Relaxed crystal structures

Cd3TeO5 (Immm), relaxed in r2SCAN+rVV10:
{"group": "Immm", "cell": {"a": 4.481, "b": 6.68, "c": 8.667}, "sites": [["Cd", "2a", 0, 0, 0], ["Cd", "4j", 0.5, 0, 0.2241], ["Te", "2c", 0.5, 0.5, 0], ["O", "2d", 0.5, 0, 0.5], ["O", "4h", 0, 0.3116, 0.5], ["O", "4i", 0, 0, 0.251]]}

Cd3TeO5 (P21/c), relaxed in r2SCAN+rVV10:
{"group": "P2_1/a", "cell": {"a": 11.103, "b": 12.559, "c": 3.694, "beta": 82.17}, "sites": [["Cd", "2a", 0, 0, 0], ["Cd", "2d", 0, 0.5, 0.5], ["Cd", "4e", -0.0639, 0.2845, 0.0396], ["Cd", "4e", 0.1758, 0.1596, 0.4631], ["Te", "4e", 0.2341, 0.4, 0.8195], ["O", "4e", 0.8488, 0.0204, 0.5053], ["O", "4e", 0.3672, 0.0416, 0.093], ["O", "4e", 0.3244, 0.2621, 0.5983], ["O", "4e", 0.0672, 0.1572, 0.0161], ["O", "4e", 0.6017, 0.1482, 0.5737]]}

Cd3TeO5 (P21), relaxed in r2SCAN+rVV10:
{"group": "P2_1", "cell": {"a": 5.424, "b": 5.701, "c": 8.006, "beta": 89.38}, "sites": [["Te", "2a", 0.7747, 0.5, 0.7487], ["Cd", "2a", 0.2463, -0.0073, 0.7525], ["Cd", "2a", 0.7172, 0.0392, -0.0005], ["Cd", "2a", 0.7499, 0.9347, 0.4889], ["O", "2a", 0.8916, 0.4018, 0.9859], ["O", "2a", 0.6266, 0.5581, 0.5211], ["O", "2a", 0.4884, 0.3143, 0.7998], ["O", "2a", 0.9393, 0.1998, 0.6436], ["O", "2a", 0.5619, 0.7685, 0.8302]]}

Cd3TeO5 (P21), relaxed in r2SCAN+rVV10:
{"group": "P2_1", "cell": {"a": 5.521, "b": 5.685, "c": 31.419, "beta": 92.31}, "sites": [["Cd", "2a", 0.7634, 0.946, -0.0021], ["Cd", "2a", 0.2646, -0.0059, 0.0631], ["Cd", "2a", 0.7668, 0.0406, 0.129], ["Cd", "2a", 0.2874, 0.5436, 0.1247], ["Cd", "2a", 0.7909, 0.4942, 0.189], ["Cd", "2a", 0.805, 0.9457, 0.2517], ["Cd", "2a", 0.2992, 0.45, 0.2522], ["Cd", "2a", 0.3022, 0.0147, 0.3199], ["Cd", "2a", 0.8026, 0.0642, 0.3778], ["Cd", "2a", 0.3752, 0.5955, 0.3753], ["Cd", "2a", 0.9562, 0.6407, 0.4361], ["Cd", "2a", 0.3702, 0.0327, 0.4485], ["Te", "2a", 0.7626, 0.4939, 0.0633], ["Te", "2a", 0.2872, -0.0048, 0.1901], ["Te", "2a", 0.835, 0.5028, 0.3156], ["Te", "2a", 0.2207, 0.7583, 0.5188], ["O", "2a", 0.896, 0.4202, 0.12], ["O", "2a", 0.6291, 0.5674, 0.0066], ["O", "2a", 0.4776, 0.3182, 0.0764], ["O", "2a", 0.048, 0.6705, 0.0506], ["O", "2a", 0.9245, 0.2162, 0.0427], ["O", "2a", 0.6023, 0.772, 0.0841], ["O", "2a", 0.1615, 0.9252, 0.1326], ["O", "2a", 0.4135, 0.0652, 0.2477], ["O", "2a", 0.5777, 0.8241, 0.1783], ["O", "2a", -0.0032, 0.1638, 0.2023], ["O", "2a", 0.1291, 0.7114, 0.2082], ["O", "2a", 0.4448, 0.2787, 0.171], ["O", "2a", -0.0153, 0.4389, 0.3719], ["O", "2a", 0.6924, 0.5492, 0.2586], ["O", "2a", 0.5561, 0.3211, 0.3361], ["O", "2a", 0.1182, 0.6756, 0.3007], ["O", "2a", -0.0189, 0.218, 0.2957], ["O", "2a", 0.6669, 0.7896, 0.3287], ["O", "2a", 0.1659, 0.9294, 0.3908], ["O", "2a", 0.6231, 0.7953, 0.4176]]}

Cd3TeO5 (P-1), relaxed in r2SCAN+rVV10:
{"group": "P-1", "cell": {"a": 5.582, "b": 5.583, "c": 37.974, "alpha": 92.18, "beta": 90.09, "gamma": 119.86}, "sites": [["Cd", "2i", 0.3355, 0.6712, 0.0111], ["Cd", "2i", 0.6796, 0.3596, 0.0724], ["Cd", "2i", 0.3537, 0.7063, 0.1124], ["Cd", "2i", 0.0264, 0.0507, 0.1413], ["Cd", "2i", 0.7007, 0.3979, 0.1816], ["Cd", "2i", 0.0483, 0.0875, 0.2422], ["Cd", "2i", 0.7306, 0.4383, 0.2655], ["Cd", "2i", 0.0983, 0.1402, 0.3264], ["Cd", "2i", 0.5053, -0.1444, 0.3947], ["Cd", "2i", -0.2162, 0.498, 0.3688], ["Cd", "2i", 0.1856, 0.2165, 0.4287], ["Cd", "2i", 0.8045, 0.5622, 0.4575], ["Te", "2i", 0.0108, 0.0211, 0.0585], ["Te", "2i", 0.3704, 0.7368, 0.1953], ["Te", "2i", 0.4231, 0.7964, 0.312], ["Te", "2i", 0.3468, 0.6846, 0.4709], ["O", "2i", 0.319, 0.2956, 0.0329], ["O", "2i", 0.7221, 0.0417, 0.0329], ["O", "2i", -0.0233, 0.6989, 0.0329], ["O", "2i", 0.2857, 0.0288, 0.0915], ["O", "2i", 0.0207, 0.3055, 0.0915], ["O", "2i", 0.7445, 0.7647, 0.0915], ["O", "2i", 0.0948, 0.7286, 0.1624], ["O", "2i", 0.3591, 0.4517, 0.1623], ["O", "2i", 0.6361, -0.0065, 0.1623], ["O", "2i", 0.0628, 0.464, 0.2212], ["O", "2i", 0.6592, 0.7149, 0.2207], ["O", "2i", 0.4046, 0.0581, 0.2211], ["O", "2i", 0.7269, 0.0641, 0.2849], ["O", "2i", 0.1212, 0.8021, 0.2883], ["O", "2i", 0.3698, 0.4657, 0.2867], ["O", "2i", 0.7054, 0.7979, 0.3421], ["O", "2i", 0.4538, 0.0941, 0.3431], ["O", "2i", 0.1791, 0.5499, 0.3501], ["O", "2i", -0.1234, -0.1692, 0.4122], ["O", "2i", 0.583, 0.2515, 0.4157]]}

Cd3TeO5 (P21), relaxed in r2SCAN+rVV10:
{"group": "P2_1", "cell": {"a": 5.524, "b": 5.67, "c": 31.854, "beta": 90.24}, "sites": [["Cd", "2a", 0.7632, 0.9455, -0.0021], ["Cd", "2a", 0.2517, -0.0067, 0.0622], ["Cd", "2a", 0.7416, 0.0394, 0.127], ["Cd", "2a", 0.2613, 0.5422, 0.1231], ["Cd", "2a", 0.751, 0.491, 0.1869], ["Cd", "2a", 0.7601, 0.9404, 0.2482], ["Cd", "2a", 0.2422, 0.446, 0.2494], ["Cd", "2a", 0.247, 0.0071, 0.3143], ["Cd", "2a", 0.7553, 0.061, 0.3692], ["Cd", "2a", 0.3134, 0.5893, 0.3751], ["Cd", "2a", 0.8657, 0.6314, 0.4326], ["Cd", "2a", 0.2965, 1.0558, 0.437], ["Te", "2a", 0.7497, 0.4931, 0.0625], ["Te", "2a", 0.2515, -0.0067, 0.1875], ["Te", "2a", 0.7652, 0.5011, 0.3116], ["Te", "2a", 0.246, 0.4645, 0.477], ["O", "2a", 0.8709, 0.4199, 0.1185], ["O", "2a", 0.6285, 0.5661, 0.0065], ["O", "2a", 0.4615, 0.3181, 0.0753], ["O", "2a", 0.0378, 0.6694, 0.0499], ["O", "2a", 0.915, 0.2142, 0.0424], ["O", "2a", 0.5854, 0.7723, 0.0827], ["O", "2a", 0.135, 0.9257, 0.1309], ["O", "2a", 0.3685, 0.0616, 0.2441], ["O", "2a", 0.5437, 0.8219, 0.1754], ["O", "2a", -0.0383, 0.1653, 0.2005], ["O", "2a", 0.0885, 0.7088, 0.2048], ["O", "2a", 0.4129, 0.2764, 0.1683], ["O", "2a", -0.0976, 0.4437, 0.3675], ["O", "2a", 0.632, 0.5457, 0.2555], ["O", "2a", 0.4825, 0.3228, 0.3324], ["O", "2a", 0.0438, 0.6776, 0.2949], ["O", "2a", -0.0842, 0.2123, 0.2933], ["O", "2a", 0.5945, 0.7854, 0.3258], ["O", "2a", 0.1153, 0.926, 0.3817], ["O", "2a", 0.573, 0.8317, 0.4146]]}

Cd3TeO5 (P-1), relaxed in r2SCAN+rVV10:
{"group": "P-1", "cell": {"a": 6.518, "b": 5.712, "c": 27.696, "alpha": 84.13, "beta": 88.92, "gamma": 90.02}, "sites": [["Cd", "1c", 0, 0.5, 0], ["Cd", "1d", 0.5, 0, 0], ["Cd", "2i", -0.0096, 0.4373, 0.1422], ["Cd", "2i", 0.49, 0.9289, 0.1417], ["Cd", "2i", 0.8983, 0.5027, 0.3015], ["Cd", "2i", 0.6265, 1.0103, 0.3053], ["Cd", "2i", 0.1467, 1.0257, 0.3102], ["Cd", "2i", 0.1348, 0.6305, 0.4002], ["Cd", "2i", 0.6306, 0.626, 0.3986], ["Cd", "2i", 0.3868, 0.1479, 0.4], ["Cd", "2i", 0.8803, 0.1309, 0.403], ["Cd", "2i", 0.1251, 0.2503, 0.5001], ["Cd", "2i", 0.6249, 0.2488, 0.5008], ["Te", "2i", -0.0153, 0.9572, 0.0688], ["Te", "2i", 0.4912, 0.4769, 0.0697], ["Te", "2i", 0.0177, 0.9258, 0.2026], ["Te", "2i", 0.5047, 0.3916, 0.2052], ["O", "2i", 0.0687, 0.2729, 0.0702], ["O", "2i", 0.5669, 0.1565, 0.0703], ["O", "2i", 0.1676, 0.8607, 0.0197], ["O", "2i", 0.6678, 0.6188, 0.0189], ["O", "2i", 0.1505, 0.8036, 0.1196], ["O", "2i", 0.6665, 0.5765, 0.1187], ["O", "2i", 0.91, 0.6187, 0.2186], ["O", "2i", 0.4008, 0.694, 0.2088], ["O", "2i", 0.8231, 0.0599, 0.1572], ["O", "2i", 0.3223, 0.29, 0.1575], ["O", "2i", 0.8963, 0.0748, 0.2547], ["O", "2i", 0.3809, 0.2102, 0.2583], ["O", "2i", 0.8845, 0.8058, 0.3479], ["O", "2i", 0.3864, 0.8408, 0.3534], ["O", "2i", 0.1206, 0.3264, 0.3535], ["O", "2i", 0.6588, 0.3181, 0.3495], ["O", "2i", 0.1294, 0.9407, 0.4498], ["O", "2i", 0.6282, 0.9386, 0.4501], ["O", "2i", 0.3815, 0.4412, 0.4498], ["O", "2i", 0.8762, 0.4447, 0.4514]]}

Cd3TeO5 (P3121), relaxed in r2SCAN+rVV10:
{"group": "P3_121", "cell": {"a": 5.598, "c": 28.187}, "sites": [["Cd", "6c", 0.0176, 0.3158, 0.2284], ["Cd", "6c", 0.0438, 0.364, 0.9804], ["Cd", "6c", 0.0584, 0.3868, 0.4738], ["Te", "6c", 0.0475, 0.3726, 0.7331], ["O", "3a", 0.5249, 0, "1/3"], ["O", "3b", 0.5404, 0, "5/6"], ["O", "6c", 0.0719, 0.7769, 0.9639], ["O", "6c", 0.1002, 0.7203, 0.5747], ["O", "6c", 0.135, 0.8208, 0.4642], ["O", "6c", 0.2857, 0.6841, 0.0658]]}
